Relaxed surfaces of HfCe8Pt2O20 (C2)

Miller indices refer to the conventional cell with roughly a = 19.8 Å, b = 5.4 Å, c = 7.7 Å, beta = 100.6°. A slab's termination, or an adsorbate's site, needn't be the most stable one. Unless it was free, the lattice is the bulk crystal's, which may come from another functional.

A (510) slab with NH3 added as an adsorbate (24 Ce, 3 H, 3 Hf, 1 N, 60 O and 6 Pt atoms), relaxed in r2SCAN+U with the first 31 atoms held:
97
Lattice="7.7446 0 0 -1.8006 16.7303 0 0 0 23.8083" pbc="T T F"
O 2.249 6.383 6.54
O 0.295 9.106 6.746
O 3.695 2.254 6.763
O 0.43 2.372 6.799
Pt 7.06 4.086 6.8
O 6.141 5.844 6.758
O 4.035 9.125 6.782
O 2.162 12.4 6.831
O 6.004 12.416 6.76
O 4.09 15.712 6.836
O 0.191 15.747 6.871
Ce 0.336 6.982 7.404
Ce 4.049 6.883 7.518
Ce 5.988 10.221 7.509
Ce 3.942 0.003 7.603
Ce 0.058 0.086 7.583
Ce 2.171 10.199 7.575
Ce 0.2 13.475 7.579
Ce 4.078 13.473 7.593
Hf 2.09 3.108 7.819
O 0.582 4.565 8.195
Pt 4.881 2.907 8.265
O 3.655 4.508 8.252
O 5.954 8.03 8.252
O 0.153 11.316 8.3
O 5.896 1.183 8.35
O 4.149 11.289 8.35
O 2.148 14.602 8.353
O 6.001 14.584 8.374
O 1.998 1.227 8.482
O 2.179 8.037 8.571
O 0.25 6.737 9.813
O 2.15 10.45 9.825
O 3.966 0.033 9.948
O 0.035 0.071 9.887
O 5.915 3.469 9.901
O 3.882 6.637 9.858
Pt -0.765 8.456 9.89
O 6.031 10.207 9.927
O 0.262 13.491 9.889
O 4.037 13.481 9.91
O 1.978 3.355 9.959
Ce 0.272 11.282 10.627
Ce 5.881 1.169 10.747
Ce 0.073 4.548 10.672
Ce 3.912 4.477 10.704
Hf 2.069 7.682 10.683
Ce 4.069 11.227 10.699
Ce 6.005 14.6 10.688
Ce 2.005 1.165 10.754
Ce 2.14 14.58 10.76
O 3.716 8.892 11.347
O 1.987 5.714 11.433
Pt 4.923 7.289 11.413
O 0.458 8.906 11.418
O 5.976 12.431 11.448
O 0.04 2.272 11.521
O 3.958 2.285 11.526
O 5.937 5.578 11.527
O 0.153 15.741 11.505
O 4.125 15.671 11.556
O 2.221 12.39 11.68
O 0.245 11.155 12.947
O 0.116 4.504 12.987
O 3.909 4.501 13.017
O 5.89 7.885 13.029
O 3.966 11.007 13.023
O 2.103 14.774 13.034
O 2.031 1.209 13.05
O 5.845 1.157 13.059
O 2.03 7.772 13.083
Pt -0.747 12.867 13.098
O 6.052 14.626 13.189
Hf 2.212 12.034 13.717
Ce 0.068 2.302 13.828
Ce 3.946 2.325 13.844
Ce 2.011 5.625 13.818
Ce 0.073 8.951 13.791
Ce 4.013 15.667 13.83
Ce 0.239 15.812 13.82
Ce 5.911 5.607 13.868
Ce 3.911 8.848 13.87
O 2.01 10.141 14.535
O 3.685 13.229 14.546
O 0.087 0.165 14.586
O 2.008 3.417 14.599
O 5.895 3.443 14.582
O 0.04 6.702 14.582
O 3.926 0.137 14.659
O 3.973 6.7 14.651
O 5.972 9.871 14.719
Pt 4.989 11.64 14.699
O 0.48 13.214 14.713
H -0.169 12.887 15.432
N 6.126 12.329 16.202
H 6.337 11.55 16.824
H 5.596 12.987 16.766

A (510) slab with NH3 added as an adsorbate (24 Ce, 3 H, 3 Hf, 1 N, 60 O and 6 Pt atoms), relaxed in r2SCAN+U with the first 31 atoms held:
97
Lattice="7.7446 0 0 -1.8006 16.7303 0 0 0 23.8083" pbc="T T F"
O 2.249 6.383 6.54
O 0.295 9.106 6.746
O 3.695 2.254 6.763
O 0.43 2.372 6.799
Pt 7.06 4.086 6.8
O 6.141 5.844 6.758
O 4.035 9.125 6.782
O 2.162 12.4 6.831
O 6.004 12.416 6.76
O 4.09 15.712 6.836
O 0.191 15.747 6.871
Ce 0.336 6.982 7.404
Ce 4.049 6.883 7.518
Ce 5.988 10.221 7.509
Ce 3.942 0.003 7.603
Ce 0.058 0.086 7.583
Ce 2.171 10.199 7.575
Ce 0.2 13.475 7.579
Ce 4.078 13.473 7.593
Hf 2.09 3.108 7.819
O 0.582 4.565 8.195
Pt 4.881 2.907 8.265
O 3.655 4.508 8.252
O 5.954 8.03 8.252
O 0.153 11.316 8.3
O 5.896 1.183 8.35
O 4.149 11.289 8.35
O 2.148 14.602 8.353
O 6.001 14.584 8.374
O 1.998 1.227 8.482
O 2.179 8.037 8.571
O 0.25 6.735 9.811
O 2.149 10.458 9.83
O 3.971 0.034 9.943
O 0.048 0.077 9.877
O 5.918 3.473 9.899
O 3.881 6.638 9.86
Pt -0.769 8.454 9.891
O 6.026 10.204 9.928
O 0.258 13.485 9.886
O 4.028 13.48 9.907
O 1.979 3.356 9.96
Ce 0.261 11.284 10.627
Ce 5.892 1.171 10.736
Ce 0.075 4.545 10.671
Ce 3.91 4.475 10.705
Hf 2.065 7.681 10.676
Ce 4.062 11.236 10.713
Ce 2.151 14.585 10.744
Ce 6.011 14.596 10.687
Ce 2.009 1.158 10.758
O 1.985 5.716 11.435
Pt 4.917 7.29 11.419
O 0.456 8.899 11.417
O 3.706 8.893 11.361
O 0.05 2.268 11.521
O 3.96 2.284 11.526
O 5.934 5.58 11.53
O 5.938 12.424 11.453
O 0.159 15.727 11.499
O 4.165 15.692 11.529
O 2.202 12.399 11.702
O 0.199 11.137 12.933
O 0.116 4.5 12.987
O 3.905 4.498 13.02
O 5.876 7.884 13.04
O 2.166 14.853 12.978
O 2.041 1.188 13.059
O 5.852 1.163 13.051
O 2.018 7.773 13.092
O 3.968 10.995 13.059
Pt -0.738 12.877 13.092
O 6.068 14.634 13.193
Hf 2.111 12.084 13.75
Ce 0.077 2.287 13.83
Ce 3.944 2.316 13.843
Ce 2.002 5.615 13.82
Ce 0.067 8.95 13.785
Ce 4.046 15.707 13.814
Ce 0.283 15.754 13.825
Ce 5.908 5.596 13.868
Ce 3.884 8.832 13.865
O 1.962 10.153 14.549
O 3.662 13.214 14.547
O 0.069 0.166 14.601
O 2.005 3.409 14.604
O 5.892 3.442 14.585
O 0.031 6.691 14.588
O 0.556 13.284 14.601
O 3.949 0.136 14.678
O 3.953 6.699 14.658
O 5.96 9.871 14.74
Pt 4.952 11.628 14.675
H -0.813 12.697 15.881
N 6.06 12.293 16.267
H 5.582 12.986 16.832
H 6.31 11.504 16.856

A (510) slab with NH3 added as an adsorbate (24 Ce, 3 H, 3 Hf, 1 N, 60 O and 6 Pt atoms), relaxed in r2SCAN+U with the first 31 atoms held:
97
Lattice="7.7446 0 0 -1.8006 16.7303 0 0 0 23.8083" pbc="T T F"
O 5.936 9.921 6.54
O 3.923 0.137 6.641
O 3.974 6.674 6.612
O 0.076 0.143 6.731
O 1.99 3.373 6.685
O 5.892 3.413 6.744
O -0.007 6.639 6.685
O 1.945 10.217 6.734
Pt 4.924 11.64 6.69
O 3.659 13.226 6.827
O 0.565 13.367 6.786
Ce 5.907 5.586 7.411
Ce 3.871 8.81 7.358
Ce 0.083 2.266 7.473
Ce 3.925 2.288 7.451
Ce 1.983 5.619 7.454
Ce 0.066 8.974 7.477
Ce 0.271 15.745 7.508
Ce 4.043 15.689 7.506
Hf 2.061 12.113 7.557
O 1.993 7.822 7.998
O 5.865 7.904 8.209
O 3.972 11.005 8.242
Pt -0.767 12.877 8.224
O 6.035 14.635 8.183
O 5.846 1.118 8.261
O 2.031 1.189 8.283
O 0.145 4.484 8.326
O 3.868 4.486 8.271
O 0.17 11.133 8.371
O 2.18 14.882 8.369
O 2.187 12.385 9.609
O 0.032 2.266 9.801
O 3.96 2.289 9.786
O 5.932 5.589 9.757
O 1.984 5.773 9.846
Pt 4.912 7.303 9.842
O 0.149 15.72 9.83
O 4.161 15.688 9.817
O 0.473 8.874 9.854
O 3.669 8.892 9.875
O 5.912 12.402 9.862
Ce 2.002 1.152 10.553
Ce 5.883 1.177 10.576
Ce 3.911 4.484 10.584
Ce 0.067 4.562 10.648
Ce 4.06 11.242 10.616
Ce 2.149 14.585 10.576
Ce 5.999 14.598 10.628
Hf 2.072 7.706 10.663
Ce 0.248 11.281 10.676
O 3.965 0.033 11.369
O 0.036 0.083 11.444
O 1.965 3.347 11.355
O 5.901 3.491 11.426
O 3.908 6.646 11.427
Pt -0.764 8.453 11.396
O 6.021 10.198 11.381
O 0.252 13.472 11.419
O 4.018 13.476 11.419
O 0.245 6.738 11.502
O 2.144 10.454 11.48
O 2.194 8.063 12.688
O 2.003 1.155 12.838
O 6.017 14.585 12.931
O 5.872 1.181 12.986
O 5.969 8.034 13.042
O 0.144 11.328 13.009
O 4.158 11.304 12.954
O 2.129 14.605 12.958
Pt 4.863 2.908 13.057
O 3.662 4.524 13.092
O 0.557 4.61 13.143
Hf 2.039 3.118 13.451
Ce 0.061 0.081 13.721
Ce 2.161 10.207 13.725
Ce 0.198 13.485 13.736
Ce 4.08 13.485 13.73
Ce 2.125 16.724 13.694
Ce 4.061 6.916 13.793
Ce 5.997 10.234 13.81
Ce 0.343 6.958 13.899
O 0.41 2.333 14.521
O 4.051 9.135 14.526
O 2.164 12.399 14.485
O 0.193 15.722 14.479
O 4.086 15.7 14.49
O 3.68 2.274 14.571
Pt 7.065 4.072 14.634
O 6.19 5.895 14.627
O 0.304 9.115 14.553
O 6 12.421 14.57
O 2.287 6.449 14.796
H 4.982 3.041 15.787
N 5.813 3.524 16.165
H 5.499 4.369 16.636
H 6.267 2.924 16.845

A (510) slab (24 Ce, 3 Hf, 60 O and 6 Pt atoms), relaxed in r2SCAN+U with the first 31 atoms held:
93
Lattice="7.7446 0 0 -1.8006 16.7303 0 0 0 23.8083" pbc="T T F"
O 2.249 6.383 6.54
O 0.295 9.106 6.746
O 3.695 2.254 6.763
O 0.43 2.372 6.799
Pt 7.06 4.086 6.8
O 6.141 5.844 6.758
O 4.035 9.125 6.782
O 2.162 12.4 6.831
O 6.004 12.416 6.76
O 4.09 15.712 6.836
O 0.191 15.747 6.871
Ce 0.336 6.982 7.404
Ce 4.049 6.883 7.518
Ce 5.988 10.221 7.509
Ce 3.942 0.003 7.603
Ce 0.058 0.086 7.583
Ce 2.171 10.199 7.575
Ce 0.2 13.475 7.579
Ce 4.078 13.473 7.593
Hf 2.09 3.108 7.819
O 0.582 4.565 8.195
Pt 4.881 2.907 8.265
O 3.655 4.508 8.252
O 5.954 8.03 8.252
O 0.153 11.316 8.3
O 5.896 1.183 8.35
O 4.149 11.289 8.35
O 2.148 14.602 8.353
O 6.001 14.584 8.374
O 1.998 1.227 8.482
O 2.179 8.037 8.571
O 0.251 6.737 9.814
O 2.147 10.458 9.827
O 3.97 0.034 9.942
O 0.052 0.077 9.875
O 5.918 3.475 9.899
O 3.881 6.644 9.864
Pt -0.769 8.453 9.893
O 6.025 10.204 9.923
O 0.257 13.478 9.895
O 4.024 13.475 9.904
O 1.979 3.356 9.96
Ce 0.257 11.28 10.633
Ce 5.894 1.171 10.735
Ce 0.074 4.544 10.671
Ce 3.909 4.475 10.707
Hf 2.066 7.678 10.68
Ce 4.064 11.24 10.689
Ce 2.152 14.591 10.744
Ce 6.012 14.597 10.691
Ce 2.01 1.156 10.76
O 1.984 5.713 11.435
Pt 4.914 7.296 11.426
O 0.456 8.901 11.422
O 3.699 8.901 11.374
O 0.052 2.267 11.519
O 3.961 2.283 11.523
O 5.931 5.585 11.529
O 5.919 12.416 11.463
O 0.158 15.72 11.498
O 4.176 15.695 11.519
O 2.196 12.385 11.711
O 0.179 11.136 12.945
O 5.852 1.165 13.047
O 0.112 4.498 12.983
O 3.904 4.497 13.019
O 2.184 14.885 12.96
O 2.045 1.185 13.057
O 2.015 7.759 13.097
O 5.872 7.881 13.051
O 4.002 10.987 13.057
Pt -0.754 12.879 13.109
O 6.066 14.641 13.189
Ce 0.08 2.282 13.831
Ce 3.944 2.309 13.844
Ce 1.996 5.602 13.823
Ce 0.067 8.947 13.795
Hf 2.083 12.088 13.754
Ce 0.292 15.745 13.839
Ce 4.057 15.713 13.817
Ce 5.91 5.587 13.87
Ce 3.878 8.797 13.89
O 1.971 10.143 14.523
O 3.668 13.195 14.496
O 0.593 13.338 14.535
O 0.068 0.173 14.591
O 2.002 3.41 14.6
O 5.893 3.441 14.581
O 0.029 6.689 14.586
Pt 4.935 11.61 14.622
O 3.955 0.141 14.678
O 3.95 6.688 14.668
O 5.948 9.886 14.736
